Relaxed structures: I4/mmm In(001) on Pmmn RuB2(110)

6 cells of In(001) on 3 of RuB2(110), with [100] along [1-11]; the film is strained by +3.5% and −2.7% in the plane and −0.6% along its normal. The learned potential PET-MAD placed the film on the substrate, for up to three pairs of terminations. DFT then relaxed up to 6 Å on each side of the interface, with the rest of the substrate held and the rest of the film rigid, and the same atoms of each slab alone.

The interface (B60In30Ru30), relaxed in r2SCAN+rVV10:
120
Lattice="4.0377 5.4553 0 -8.0754 5.4553 0 0 0 35.84" pbc="T T F"
B -1.435 1.454 6.995
B -2.599 4.181 6.995
B 1.439 4.181 6.995
B -5.473 6.909 6.995
B -1.435 6.909 6.995
B -2.599 9.636 6.995
Ru -4.652 3.344 7.388
Ru -0.614 3.344 7.388
Ru -7.456 6.069 7.388
Ru -3.418 6.069 7.388
Ru 0.62 6.069 7.388
Ru -4.652 8.799 7.388
B -2.592 2.57 7.657
B 1.445 2.57 7.657
B -5.475 5.298 7.652
B -1.438 5.298 7.652
B 2.6 5.298 7.652
B -2.592 8.025 7.657
B -1.461 2.943 9.281
B -6.612 5.67 9.281
B -2.575 5.67 9.281
B 1.463 5.67 9.281
B -5.498 8.398 9.281
B -1.461 8.398 9.281
Ru 0.616 2.172 9.794
Ru -4.651 4.9 9.795
Ru -0.613 4.9 9.795
Ru 3.424 4.9 9.795
Ru -3.421 7.628 9.794
Ru 0.616 7.628 9.794
B -1.467 1.389 10.235
B -2.568 4.117 10.234
B 1.47 4.117 10.234
B -5.505 6.844 10.235
B -1.467 6.844 10.235
B -2.568 9.572 10.234
B -5.5 4.454 11.712
B -1.463 4.454 11.712
B 2.575 4.454 11.712
B -6.613 7.182 11.712
B -2.575 7.182 11.712
B 1.463 7.182 11.712
Ru -0.618 0.954 12.188
Ru -3.42 3.682 12.188
Ru 0.618 3.682 12.188
Ru -4.656 6.41 12.188
Ru -0.618 6.41 12.188
Ru -3.42 9.137 12.188
B -1.463 2.91 12.663
B -6.613 5.637 12.663
B -2.575 5.637 12.663
B 1.463 5.637 12.663
B -5.5 8.365 12.663
B -1.463 8.365 12.663
B -2.567 3.25 14.145
B 1.47 3.249 14.146
B -5.509 5.978 14.145
B -1.471 5.976 14.144
B 2.569 5.977 14.146
B -2.566 8.704 14.147
Ru -0.611 2.463 14.607
Ru -7.465 5.194 14.61
Ru -3.428 5.193 14.61
Ru 0.61 5.194 14.609
Ru -4.647 7.917 14.607
Ru -0.611 7.914 14.607
B -5.506 4.43 15.1
B -1.466 4.424 15.096
B 2.569 4.428 15.097
B -6.609 7.155 15.1
B -2.573 7.152 15.103
B 1.472 7.157 15.096
B -1.46 2.062 16.672
B -6.614 4.797 16.669
B -2.586 4.785 16.653
B 1.446 4.788 16.66
B -5.482 7.517 16.657
B -1.454 7.533 16.652
Ru 0.608 1.3 17.012
Ru -4.641 4.025 16.999
Ru -0.612 4.032 17.025
Ru -3.404 6.742 17.032
Ru 0.598 6.739 17.014
Ru -4.651 9.485 17.008
B -1.436 5.942 17.418
B -2.591 3.213 17.486
B 1.462 3.215 17.455
B 2.585 5.941 17.455
B -5.498 5.954 17.48
B -2.57 8.686 17.463
In -4.315 5.237 19.536
In 1.253 1.832 19.652
In -1.379 3.936 19.688
In 3.052 4.681 19.668
In 0.566 6.846 19.704
In -2.629 7.949 19.687
In -1.099 1.65 21.834
In 0.863 4.409 21.836
In -6.731 4.986 21.782
In -1.917 6.029 21.904
In -4.769 7.765 21.924
In -3.974 3.375 21.959
In 1.115 1.998 24.191
In -1.577 3.817 24.191
In 3.134 4.726 24.191
In -4.269 5.635 24.191
In 0.442 6.544 24.191
In -2.25 8.363 24.191
In -1.242 1.538 26.517
In -3.934 3.356 26.517
In 0.777 4.265 26.517
In -6.625 5.175 26.517
In -1.915 6.084 26.517
In -4.607 7.902 26.517
In 1.113 1.995 28.868
In -1.579 3.813 28.868
In 3.132 4.723 28.868
In -4.271 5.632 28.868
In 0.44 6.541 28.868
In -2.252 8.359 28.868

The strained slab of I4/mmm In(001) alone (In30), relaxed in r2SCAN+rVV10:
30
Lattice="4.0377 5.4553 0 -8.0754 5.4553 0 0 0 22.4" pbc="T T F"
In 1.041 1.953 6.33
In -1.651 3.772 6.33
In 3.059 4.681 6.33
In -4.343 5.59 6.33
In 0.368 6.499 6.33
In -2.324 8.318 6.33
In -1.313 1.499 8.735
In -4.005 3.318 8.735
In 0.705 4.227 8.735
In -6.697 5.136 8.735
In -1.987 6.045 8.735
In -4.678 7.864 8.735
In 1.043 1.951 11.2
In -1.649 3.769 11.2
In 3.062 4.678 11.2
In -4.34 5.587 11.2
In 0.37 6.497 11.2
In -2.321 8.315 11.2
In -1.313 1.49 13.526
In -4.005 3.308 13.526
In 0.705 4.218 13.526
In -6.697 5.127 13.526
In -1.986 6.036 13.526
In -4.678 7.854 13.526
In 1.041 1.947 15.877
In -1.65 3.766 15.877
In 3.06 4.675 15.877
In -4.342 5.584 15.877
In 0.368 6.493 15.877
In -2.323 8.312 15.877
